Relaxed surfaces of KSbMnC4 (Immm)

Miller indices refer to the conventional cell with roughly a = 4.9 Å, b = 4.3 Å, c = 24.4 Å. A slab's termination, or an adsorbate's site, needn't be the most stable one. Unless it was free, the lattice is the bulk crystal's, which may come from another functional.

A (001) slab (8 C, 2 K, 2 Mn and 2 Sb atoms), relaxed in r2SCAN with the first 4 atoms held:
14
Lattice="4.2858 0 0 0 4.8822 0 0 0 24.8251" pbc="T T F"
Mn 2.143 0 10.804
Mn 0 2.441 11.027
Sb 0 0 12.519
K 2.143 2.441 14.051
K 0 0 7.979
Sb 2.143 2.441 9.29
C 0.713 0 17.035
C 3.573 0 17.035
C 1.429 1.219 17.036
C 2.857 1.219 17.036
C 0.714 2.441 17.032
C 3.572 2.441 17.032
C 1.429 3.663 17.036
C 2.857 3.663 17.036
